Relaxed structures from a DFT study of MoO2(CH3)Br adsorbed on Mo(110)

They can include metastable forms and reference structures, such as a clean host or a free molecule. Learned potentials proposed many of the starting structures, and made any amorphous part.

A slab (BrCH3Mo65O2), relaxed in rev-vdW-DF2 with the first 32 atoms held:
72
Lattice="10.9074 0 0 -3.6358 10.2836 0 0 0 25" pbc="T T F"
Mo 0 0 6
Mo 2.727 0 6
Mo 5.454 0 6
Mo 8.181 0 6
Mo -0.909 2.571 6
Mo 1.818 2.571 6
Mo 4.545 2.571 6
Mo 7.272 2.571 6
Mo -1.818 5.142 6
Mo 0.909 5.142 6
Mo 3.636 5.142 6
Mo 6.363 5.142 6
Mo -2.727 7.713 6
Mo 0 7.713 6
Mo 2.727 7.713 6
Mo 5.454 7.713 6
Mo 0.909 1.285 8.226
Mo 3.636 1.285 8.226
Mo 6.363 1.285 8.226
Mo 9.089 1.285 8.226
Mo 0 3.856 8.226
Mo 2.727 3.856 8.226
Mo 5.454 3.856 8.226
Mo 8.181 3.856 8.226
Mo -0.909 6.427 8.226
Mo 1.818 6.427 8.226
Mo 4.545 6.427 8.226
Mo 7.272 6.427 8.226
Mo -1.818 8.998 8.226
Mo 0.909 8.998 8.226
Mo 3.636 8.998 8.226
Mo 6.363 8.998 8.226
Mo 1.824 2.55 10.45
Mo 6.376 5.176 10.444
Mo -0.936 10.246 10.421
Mo 7.255 10.27 10.442
Mo 5.434 0.004 10.485
Mo 8.171 0.008 10.461
Mo -0.893 2.563 10.461
Mo 4.545 2.593 10.464
Mo 7.272 2.572 10.479
Mo -1.799 5.125 10.479
Mo 0.914 5.133 10.471
Mo 3.661 5.158 10.474
Mo 0.004 7.692 10.452
Mo 2.726 7.718 10.477
Mo 5.44 7.733 10.455
Mo 8.175 7.708 10.468
Mo -1.851 8.98 12.546
Mo 3.579 1.153 12.627
Mo 0.888 1.289 12.622
Mo 9.117 1.273 12.584
Mo 5.524 3.898 12.641
Mo 8.244 3.858 12.611
Mo -0.898 6.431 12.621
Mo 7.255 6.438 12.562
Mo 1.74 6.529 12.597
Mo 3.641 9.002 12.606
Mo 6.326 8.984 12.613
Mo 6.441 1.33 12.708
Mo 0.004 3.906 12.659
Mo 2.715 3.889 12.663
Mo 4.513 6.403 12.71
Mo 0.949 9.017 12.689
O 4.176 4.729 14.023
O 6.186 2.659 14.254
Mo 4.189 2.623 14.454
C 3.969 0.204 14.699
H 1.045 9.601 14.76
Br 1.402 2.85 14.896
H -0.597 10.185 15.204
H 4.551 0.82 15.465

A slab (BrCH3Mo65O2), relaxed in rev-vdW-DF2 with the first 32 atoms held:
72
Lattice="10.9074 0 0 -3.6358 10.2836 0 0 0 25" pbc="T T F"
Mo 0 0 6
Mo 2.727 0 6
Mo 5.454 0 6
Mo 8.181 0 6
Mo -0.909 2.571 6
Mo 1.818 2.571 6
Mo 4.545 2.571 6
Mo 7.272 2.571 6
Mo -1.818 5.142 6
Mo 0.909 5.142 6
Mo 3.636 5.142 6
Mo 6.363 5.142 6
Mo -2.727 7.713 6
Mo 0 7.713 6
Mo 2.727 7.713 6
Mo 5.454 7.713 6
Mo 0.909 1.285 8.226
Mo 3.636 1.285 8.226
Mo 6.363 1.285 8.226
Mo 9.089 1.285 8.226
Mo 0 3.856 8.226
Mo 2.727 3.856 8.226
Mo 5.454 3.856 8.226
Mo 8.181 3.856 8.226
Mo -0.909 6.427 8.226
Mo 1.818 6.427 8.226
Mo 4.545 6.427 8.226
Mo 7.272 6.427 8.226
Mo -1.818 8.998 8.226
Mo 0.909 8.998 8.226
Mo 3.636 8.998 8.226
Mo 6.363 8.998 8.226
Mo 1.812 2.592 10.449
Mo 0.936 5.18 10.421
Mo 3.653 5.156 10.442
Mo 4.532 10.249 10.444
Mo 2.722 0.009 10.472
Mo 5.435 0.017 10.479
Mo 9.998 2.549 10.464
Mo 4.529 2.579 10.461
Mo 7.272 2.57 10.479
Mo -1.798 5.138 10.485
Mo 6.373 5.134 10.461
Mo -2.726 7.708 10.477
Mo -0.004 7.734 10.452
Mo 2.732 7.718 10.468
Mo 5.467 7.692 10.455
Mo 7.247 10.268 10.474
Mo 1.851 6.446 12.546
Mo 9.019 1.243 12.642
Mo 6.3 1.284 12.611
Mo 2.749 3.854 12.621
Mo 5.427 3.869 12.584
Mo 0.059 3.99 12.625
Mo 4.581 6.441 12.613
Mo 7.267 6.424 12.606
Mo -1.74 8.897 12.597
Mo 0.898 8.995 12.622
Mo 3.653 8.988 12.561
Mo 3.632 1.236 12.66
Mo 0.92 1.254 12.663
Mo 8.104 3.812 12.708
Mo -0.949 6.408 12.688
Mo 6.394 9.022 12.71
O 10.366 0.412 14.022
O 8.358 2.483 14.254
Mo -0.553 2.519 14.453
C -0.331 4.937 14.697
H -1.041 5.827 14.756
Br 2.235 2.293 14.895
H 0.598 5.238 15.203
H -0.915 4.325 15.463

A slab (BrCH3Mo65O2), relaxed in rev-vdW-DF2 with the first 32 atoms held:
72
Lattice="10.9074 0 0 -3.6358 10.2836 0 0 0 25" pbc="T T F"
Mo 0 0 6
Mo 2.727 0 6
Mo 5.454 0 6
Mo 8.181 0 6
Mo -0.909 2.571 6
Mo 1.818 2.571 6
Mo 4.545 2.571 6
Mo 7.272 2.571 6
Mo -1.818 5.142 6
Mo 0.909 5.142 6
Mo 3.636 5.142 6
Mo 6.363 5.142 6
Mo -2.727 7.713 6
Mo 0 7.713 6
Mo 2.727 7.713 6
Mo 5.454 7.713 6
Mo 0.909 1.285 8.226
Mo 3.636 1.285 8.226
Mo 6.363 1.285 8.226
Mo 9.089 1.285 8.226
Mo 0 3.856 8.226
Mo 2.727 3.856 8.226
Mo 5.454 3.856 8.226
Mo 8.181 3.856 8.226
Mo -0.909 6.427 8.226
Mo 1.818 6.427 8.226
Mo 4.545 6.427 8.226
Mo 7.272 6.427 8.226
Mo -1.818 8.998 8.226
Mo 0.909 8.998 8.226
Mo 3.636 8.998 8.226
Mo 6.363 8.998 8.226
Mo 1.844 2.59 10.441
Mo 4.573 2.568 10.448
Mo 6.356 5.124 10.445
Mo 5.432 7.674 10.423
Mo 0.011 0 10.482
Mo 2.734 0.031 10.467
Mo 5.458 0.005 10.468
Mo -0.907 2.57 10.482
Mo 7.287 2.564 10.464
Mo 3.632 5.136 10.467
Mo 0.887 5.152 10.476
Mo 9.074 5.153 10.465
Mo -0.014 7.712 10.472
Mo 2.707 7.708 10.453
Mo 8.155 7.71 10.461
Mo 4.552 10.272 10.474
Mo 4.537 6.393 12.548
Mo 6.371 1.285 12.604
Mo 0.935 1.356 12.639
Mo 2.743 3.848 12.555
Mo 5.454 3.821 12.606
Mo -0.026 3.911 12.613
Mo 8.165 3.871 12.587
Mo 1.811 6.422 12.624
Mo 7.269 6.42 12.633
Mo 6.258 8.917 12.64
Mo 1.016 8.951 12.588
Mo 3.593 9.011 12.637
Mo 3.641 1.254 12.696
Mo 9.105 1.357 12.726
Mo -0.857 6.438 12.658
Mo -1.767 9.011 12.677
O 2.237 0.411 13.994
O -0.454 1.555 14.258
H 4.79 8.49 14.527
Mo -3.445 9.956 14.462
Br -2.273 7.387 14.881
C 5.499 9.172 15.097
H 4.893 10.024 15.448
H 5.755 8.511 15.95

A slab (BrCH3Mo65O2), relaxed in rev-vdW-DF2 with the first 32 atoms held:
72
Lattice="10.9074 0 0 -3.6358 10.2836 0 0 0 25" pbc="T T F"
Mo 0 0 6
Mo 2.727 0 6
Mo 5.454 0 6
Mo 8.181 0 6
Mo -0.909 2.571 6
Mo 1.818 2.571 6
Mo 4.545 2.571 6
Mo 7.272 2.571 6
Mo -1.818 5.142 6
Mo 0.909 5.142 6
Mo 3.636 5.142 6
Mo 6.363 5.142 6
Mo -2.727 7.713 6
Mo 0 7.713 6
Mo 2.727 7.713 6
Mo 5.454 7.713 6
Mo 0.909 1.285 8.226
Mo 3.636 1.285 8.226
Mo 6.363 1.285 8.226
Mo 9.089 1.285 8.226
Mo 0 3.856 8.226
Mo 2.727 3.856 8.226
Mo 5.454 3.856 8.226
Mo 8.181 3.856 8.226
Mo -0.909 6.427 8.226
Mo 1.818 6.427 8.226
Mo 4.545 6.427 8.226
Mo 7.272 6.427 8.226
Mo -1.818 8.998 8.226
Mo 0.909 8.998 8.226
Mo 3.636 8.998 8.226
Mo 6.363 8.998 8.226
Mo 6.396 5.17 10.42
Mo -0.91 10.263 10.445
Mo 8.183 0.008 10.473
Mo 10.896 0.017 10.473
Mo 1.815 2.58 10.475
Mo 4.541 2.557 10.469
Mo 7.278 2.584 10.457
Mo 9.983 2.584 10.468
Mo 0.921 5.136 10.472
Mo 3.641 5.145 10.464
Mo -1.805 5.157 10.452
Mo -2.72 7.723 10.466
Mo 0.012 7.693 10.454
Mo 2.719 7.711 10.47
Mo 5.454 7.723 10.457
Mo 1.795 10.267 10.471
Mo 0.859 1.3 12.603
Mo 3.574 1.287 12.615
Mo -0.012 3.87 12.588
Mo 5.451 3.911 12.587
Mo -0.889 6.444 12.606
Mo 1.829 6.441 12.612
Mo 4.534 6.431 12.614
Mo 7.267 6.401 12.572
Mo 3.721 8.912 12.591
Mo -1.811 8.979 12.557
Mo 6.369 8.992 12.623
Mo 6.414 1.217 12.681
Mo 9.109 1.232 12.659
Mo 8.156 3.857 12.651
Mo 0.946 9.034 12.693
Mo 2.677 3.849 12.764
O 4.92 0.405 13.969
O 2.946 2.503 14.281
Mo 4.92 2.532 14.533
Br 7.785 2.249 14.877
C 4.98 4.162 15.922
H 4.109 4.835 15.88
H 5.898 4.765 15.957
H 4.91 3.573 16.867

A slab (BrCH3Mo65O2), relaxed in rev-vdW-DF2 with the first 32 atoms held:
72
Lattice="10.9074 0 0 -3.6358 10.2836 0 0 0 25" pbc="T T F"
Mo 0 0 6
Mo 2.727 0 6
Mo 5.454 0 6
Mo 8.181 0 6
Mo -0.909 2.571 6
Mo 1.818 2.571 6
Mo 4.545 2.571 6
Mo 7.272 2.571 6
Mo -1.818 5.142 6
Mo 0.909 5.142 6
Mo 3.636 5.142 6
Mo 6.363 5.142 6
Mo -2.727 7.713 6
Mo 0 7.713 6
Mo 2.727 7.713 6
Mo 5.454 7.713 6
Mo 0.909 1.285 8.226
Mo 3.636 1.285 8.226
Mo 6.363 1.285 8.226
Mo 9.089 1.285 8.226
Mo 0 3.856 8.226
Mo 2.727 3.856 8.226
Mo 5.454 3.856 8.226
Mo 8.181 3.856 8.226
Mo -0.909 6.427 8.226
Mo 1.818 6.427 8.226
Mo 4.545 6.427 8.226
Mo 7.272 6.427 8.226
Mo -1.818 8.998 8.226
Mo 0.909 8.998 8.226
Mo 3.636 8.998 8.226
Mo 6.363 8.998 8.226
Mo 10.879 0.011 10.45
Mo -1.795 5.152 10.445
Mo 6.391 5.162 10.441
Mo 0.018 7.693 10.447
Mo -0.927 10.253 10.422
Mo 8.17 0.014 10.475
Mo 1.805 2.565 10.467
Mo 4.541 2.579 10.49
Mo 7.269 2.584 10.47
Mo 9.993 2.577 10.467
Mo 0.932 5.13 10.484
Mo 3.652 5.135 10.478
Mo -2.726 7.714 10.469
Mo 2.722 7.714 10.467
Mo 5.45 7.717 10.456
Mo 1.812 10.269 10.466
Mo 3.575 1.201 12.533
Mo -1.82 8.977 12.533
Mo 9.134 1.259 12.608
Mo 8.185 3.829 12.648
Mo -0.081 3.919 12.585
Mo 4.56 6.447 12.603
Mo 7.271 6.435 12.567
Mo -0.886 6.452 12.62
Mo 1.806 6.479 12.594
Mo 3.73 8.962 12.588
Mo 6.378 9.018 12.629
Mo 0.887 1.329 12.679
Mo 6.362 1.264 12.728
Mo 5.473 3.937 12.661
Mo 0.963 9.021 12.697
Mo 2.759 3.873 12.837
O 4.873 0.406 13.99
O 2.333 2.073 13.996
Mo 4.348 2.528 14.479
H 2.493 4.82 14.73
Br 6.911 2.957 14.99
C 3.34 4.274 15.281
H 3.969 5.089 15.663
H 2.784 3.79 16.112
